Relaxed structures: Im-3m Li(110) on Pm-3m NbRh3(110)

8 cells of Li(110) on 3 of NbRh3(110), with [001] along [1-11]; the film is strained by −3.8% and −3.8% in the plane and +2.2% along its normal. The learned potential PET-MAD placed the film on the substrate, for up to three pairs of terminations. DFT then relaxed up to 6 Å on each side of the interface, with the rest of the substrate held and the rest of the film rigid, and the same atoms of each slab alone.

The interface (Li40Nb15Rh45), relaxed in r2SCAN+rVV10:
100
Lattice="3.8597 5.4584 0 -7.7194 5.4584 0 0 0 38.4" pbc="T T F"
Rh -5.784 4.482 7.289
Rh -1.924 4.482 7.289
Rh 1.936 4.482 7.289
Nb 0 0.073 8.518
Rh -3.859 2.753 8.529
Rh 0 2.753 8.529
Nb -3.86 5.532 8.518
Nb 0 5.532 8.518
Rh -3.86 8.212 8.529
Rh -1.931 1.392 9.838
Rh -5.789 4.101 9.85
Rh -1.929 4.101 9.85
Rh 1.931 4.101 9.85
Rh -5.79 6.851 9.838
Rh -1.931 6.851 9.838
Rh 0 0.003 11.199
Nb -3.861 2.731 11.168
Nb -0.001 2.731 11.168
Rh -3.86 5.462 11.199
Rh 0 5.462 11.199
Nb -3.861 8.189 11.168
Rh -1.93 4.09 12.557
Rh 1.929 4.09 12.557
Rh -5.789 6.815 12.564
Rh -1.93 6.815 12.564
Rh 1.93 6.815 12.564
Rh -1.93 9.548 12.557
Nb 0 0 13.909
Rh -3.86 2.729 13.909
Rh 0 2.729 13.909
Nb -3.86 5.458 13.909
Nb 0 5.458 13.909
Rh -3.86 8.188 13.909
Rh -1.926 1.372 15.26
Rh -5.793 4.106 15.264
Rh -1.933 4.106 15.263
Rh 1.927 4.106 15.263
Rh -5.786 6.83 15.258
Rh -1.926 6.83 15.259
Rh -0.001 0.027 16.624
Rh -3.861 5.486 16.622
Rh -0.001 5.485 16.623
Nb -3.859 2.736 16.653
Nb 0 2.736 16.653
Nb -3.86 8.196 16.655
Rh -1.927 1.393 17.995
Rh -5.792 4.1 17.987
Rh -1.935 4.1 17.984
Rh 1.928 4.099 17.985
Rh -5.788 6.851 17.991
Rh -1.929 6.852 17.996
Nb 0.003 0.022 19.301
Rh -3.858 2.761 19.322
Rh -0.003 2.765 19.315
Nb -3.858 5.481 19.292
Nb 0.001 5.488 19.297
Rh -3.86 8.222 19.323
Rh -5.791 4.462 20.694
Rh -1.925 4.468 20.685
Rh 1.92 4.473 20.69
Li -5.798 7.215 20.706
Li -1.919 1.746 20.754
Li -1.938 7.221 20.753
Li -3.831 3.319 21.827
Li 0.016 3.329 21.828
Li -3.903 8.786 21.844
Li 0.05 0.423 22.139
Li -3.901 5.93 22.078
Li -0.027 5.941 22.113
Li -5.678 4.606 23.718
Li -1.969 4.722 23.741
Li 1.846 4.721 23.731
Li -5.881 7.458 23.916
Li -1.188 2.078 24.069
Li -2.941 7.499 24.167
Li -0.131 7.562 24.326
Li -2.992 3.411 26.486
Li -0.097 3.411 26.486
Li -6.852 6.14 26.486
Li -3.957 6.14 26.486
Li -1.062 6.14 26.486
Li 1.832 6.14 26.486
Li -4.922 8.869 26.486
Li -2.027 8.869 26.486
Li -1.057 2.051 28.939
Li -4.917 4.78 28.939
Li -2.022 4.78 28.939
Li 0.873 4.78 28.939
Li -5.882 7.51 28.939
Li -2.987 7.51 28.939
Li -0.092 7.51 28.939
Li -3.952 10.239 28.939
Li -3.001 3.431 31.337
Li -0.106 3.431 31.337
Li -6.861 6.16 31.337
Li -3.966 6.16 31.337
Li -1.071 6.16 31.337
Li 1.824 6.16 31.337
Li -4.931 8.889 31.337
Li -2.036 8.889 31.337

The strained slab of Im-3m Li(110) alone (Li40), relaxed in r2SCAN+rVV10:
40
Lattice="3.8597 5.4584 0 -7.7194 5.4584 0 0 0 23.04" pbc="T T F"
Li -2.995 3.434 6.672
Li -0.1 3.434 6.672
Li -6.854 6.163 6.672
Li -3.96 6.163 6.672
Li -1.065 6.163 6.672
Li 1.83 6.163 6.672
Li -4.925 8.892 6.672
Li -2.03 8.892 6.672
Li -1.052 2.055 9.069
Li -4.912 4.785 9.069
Li -2.017 4.785 9.069
Li 0.878 4.785 9.069
Li -5.877 7.514 9.069
Li -2.982 7.514 9.069
Li -0.087 7.514 9.069
Li -3.947 10.243 9.069
Li -2.985 3.412 11.517
Li -0.09 3.412 11.517
Li -6.845 6.141 11.517
Li -3.95 6.141 11.517
Li -1.055 6.141 11.517
Li 1.839 6.141 11.517
Li -4.915 8.871 11.517
Li -2.02 8.871 11.517
Li -1.05 2.053 13.97
Li -4.91 4.782 13.97
Li -2.015 4.782 13.97
Li 0.88 4.782 13.97
Li -5.875 7.511 13.97
Li -2.98 7.511 13.97
Li -0.085 7.511 13.97
Li -3.945 10.24 13.97
Li -2.994 3.433 16.367
Li -0.099 3.433 16.367
Li -6.854 6.162 16.367
Li -3.959 6.162 16.367
Li -1.064 6.162 16.367
Li 1.831 6.162 16.367
Li -4.924 8.891 16.367
Li -2.029 8.891 16.367

The interface (Li40Nb15Rh45), relaxed in r2SCAN+rVV10:
100
Lattice="3.8597 5.4584 0 -7.7194 5.4584 0 0 0 38.4" pbc="T T F"
Nb 0 2.726 7.647
Rh -3.861 5.45 7.565
Rh -0.002 5.451 7.565
Nb -3.86 8.185 7.647
Nb 0 8.185 7.647
Rh -3.861 10.909 7.565
Rh -1.93 1.375 8.744
Rh -1.931 4.073 8.744
Rh 1.928 4.073 8.744
Rh -5.789 6.834 8.744
Rh -1.93 6.834 8.744
Rh -1.931 9.531 8.744
Nb -0.001 0 10.172
Rh -0.001 2.725 10.163
Nb -3.861 5.458 10.172
Nb -0.001 5.458 10.172
Rh -3.86 8.183 10.163
Rh -0.001 8.183 10.163
Rh -1.93 4.092 11.538
Rh 1.93 4.092 11.538
Rh -5.79 6.82 11.537
Rh -1.93 6.82 11.537
Rh 1.93 6.82 11.537
Rh -1.93 9.551 11.538
Rh 0 0 12.903
Nb -3.86 2.729 12.903
Nb 0 2.729 12.903
Rh -3.86 5.458 12.903
Rh 0 5.458 12.903
Nb -3.86 8.188 12.903
Rh -1.93 1.365 14.267
Rh -5.79 4.094 14.267
Rh -1.93 4.094 14.267
Rh 1.93 4.094 14.267
Rh -5.79 6.823 14.267
Rh -1.93 6.823 14.267
Nb -0.003 0.002 15.637
Rh -3.86 2.73 15.625
Rh 0 2.729 15.626
Nb -3.857 5.458 15.637
Nb 0.001 5.459 15.638
Rh -3.86 8.188 15.622
Rh -1.929 1.372 16.957
Rh -5.791 4.096 16.958
Rh -1.929 4.088 16.957
Rh 1.924 4.093 16.951
Rh -5.788 6.824 16.958
Rh -1.925 6.825 16.951
Rh -0.007 0.015 18.281
Rh -3.851 5.448 18.281
Rh 0 5.459 18.291
Nb -3.861 2.734 18.427
Nb 0.001 2.728 18.441
Nb -3.859 8.189 18.395
Rh 1.924 4.086 19.65
Rh 1.885 6.826 19.649
Rh -1.895 4.097 19.651
Rh -5.743 6.816 19.656
Rh -1.916 6.839 19.652
Rh -1.976 9.558 19.659
Li -3.678 5.401 20.765
Li 3.675 5.545 20.767
Li 0.007 5.45 20.909
Li -3.86 8.199 21.219
Li 0.623 2.664 21.342
Li -0.524 8.267 21.306
Li -1.882 2.729 21.768
Li -5.792 5.451 21.951
Li -2.032 6.394 22.716
Li 2.071 4.57 22.776
Li -3.692 4.357 23.837
Li -5.014 7.244 23.846
Li -0.113 1.147 23.861
Li -0.637 4.048 23.934
Li 0.66 6.919 23.933
Li -2.652 9.133 23.855
Li -1.913 2.748 26.291
Li 0.982 2.748 26.291
Li -5.772 5.477 26.291
Li -2.878 5.477 26.291
Li 0.017 5.477 26.291
Li 2.912 5.477 26.291
Li -3.843 8.206 26.291
Li -0.948 8.206 26.291
Li 0.022 1.388 28.744
Li -3.837 4.117 28.744
Li -0.943 4.117 28.744
Li 1.952 4.117 28.744
Li -4.802 6.847 28.744
Li -1.908 6.847 28.744
Li 0.987 6.847 28.744
Li -2.873 9.576 28.744
Li -1.921 2.768 31.142
Li 0.973 2.768 31.142
Li -5.781 5.497 31.142
Li -2.886 5.497 31.142
Li 0.008 5.497 31.142
Li 2.903 5.497 31.142
Li -3.851 8.227 31.142
Li -0.957 8.226 31.142

The interface (Li40Nb15Rh45), relaxed in r2SCAN+rVV10:
100
Lattice="3.8597 5.4584 0 -7.7194 5.4584 0 0 0 38.4" pbc="T T F"
Rh -5.787 4.115 7.446
Rh -1.927 4.115 7.446
Rh 1.933 4.115 7.446
Rh -5.788 6.794 7.445
Rh -1.929 6.794 7.445
Rh 1.931 6.794 7.445
Nb 0 0.002 8.63
Nb -3.859 5.46 8.63
Nb 0 5.46 8.63
Rh -3.859 2.73 8.736
Rh 0.001 2.73 8.736
Rh -3.859 8.188 8.736
Rh -5.79 4.095 10.061
Rh -1.93 4.095 10.061
Rh 1.929 4.095 10.061
Rh -5.789 6.821 10.06
Rh -1.929 6.821 10.06
Rh 1.93 6.821 10.06
Rh 0 0 11.422
Nb -3.86 2.732 11.387
Nb 0 2.732 11.387
Rh -3.859 5.458 11.422
Rh 0.001 5.458 11.422
Nb -3.86 8.19 11.387
Rh -1.93 1.365 12.759
Rh -5.79 4.094 12.759
Rh -1.93 4.094 12.759
Rh 1.93 4.094 12.759
Rh -5.79 6.823 12.759
Rh -1.93 6.823 12.759
Nb 0 0 14.124
Rh -3.86 2.729 14.124
Rh 0 2.729 14.124
Nb -3.86 5.458 14.124
Nb 0 5.458 14.124
Rh -3.86 8.188 14.124
Rh -1.927 1.365 15.494
Rh -1.93 4.094 15.493
Rh 1.928 4.095 15.494
Rh -5.79 6.824 15.492
Rh -1.93 6.825 15.491
Rh -1.93 9.551 15.492
Nb 0 2.73 16.843
Rh -3.86 5.459 16.829
Rh -0.001 5.463 16.837
Nb -3.866 8.195 16.837
Nb 0.006 8.181 16.839
Rh -3.858 10.913 16.838
Rh -5.779 4.09 18.309
Rh -1.935 4.102 18.295
Rh 1.918 4.108 18.302
Rh -5.786 6.817 18.294
Rh -1.941 6.828 18.304
Rh 1.944 6.812 18.299
Nb -3.861 5.459 19.357
Nb -0.02 5.503 19.376
Nb -3.839 10.872 19.38
Rh 0.001 2.732 19.497
Rh -3.885 8.207 19.546
Rh 0.026 8.168 19.548
Li -5.512 3.978 21.037
Li -2.19 6.951 21.011
Li -1.538 1.428 21.093
Li -1.903 3.983 21.093
Li 1.523 4.049 21.117
Li -5.825 6.947 21.085
Li 0.052 7.28 21.926
Li -3.916 9.061 21.919
Li -3.851 5.504 22.982
Li -0.017 2.719 23.265
Li -0.953 5.399 23.774
Li -6.742 5.505 23.762
Li 1.939 5.483 23.798
Li -1.946 8.175 23.96
Li -2.83 2.941 24.101
Li -4.949 8.039 24.121
Li -0.958 1.361 26.372
Li -4.817 4.09 26.372
Li -1.923 4.09 26.372
Li 0.972 4.09 26.372
Li -5.782 6.819 26.372
Li -2.888 6.819 26.372
Li 0.007 6.819 26.372
Li -3.853 9.549 26.372
Li -2.882 2.731 28.825
Li 0.012 2.731 28.825
Li -6.742 5.46 28.825
Li -3.847 5.46 28.825
Li -0.953 5.46 28.825
Li 1.942 5.46 28.825
Li -4.812 8.189 28.825
Li -1.917 8.189 28.825
Li -0.967 1.381 31.223
Li -4.826 4.111 31.223
Li -1.931 4.111 31.223
Li 0.963 4.111 31.223
Li -5.791 6.84 31.223
Li -2.896 6.84 31.223
Li -0.002 6.84 31.223
Li -3.861 9.569 31.223
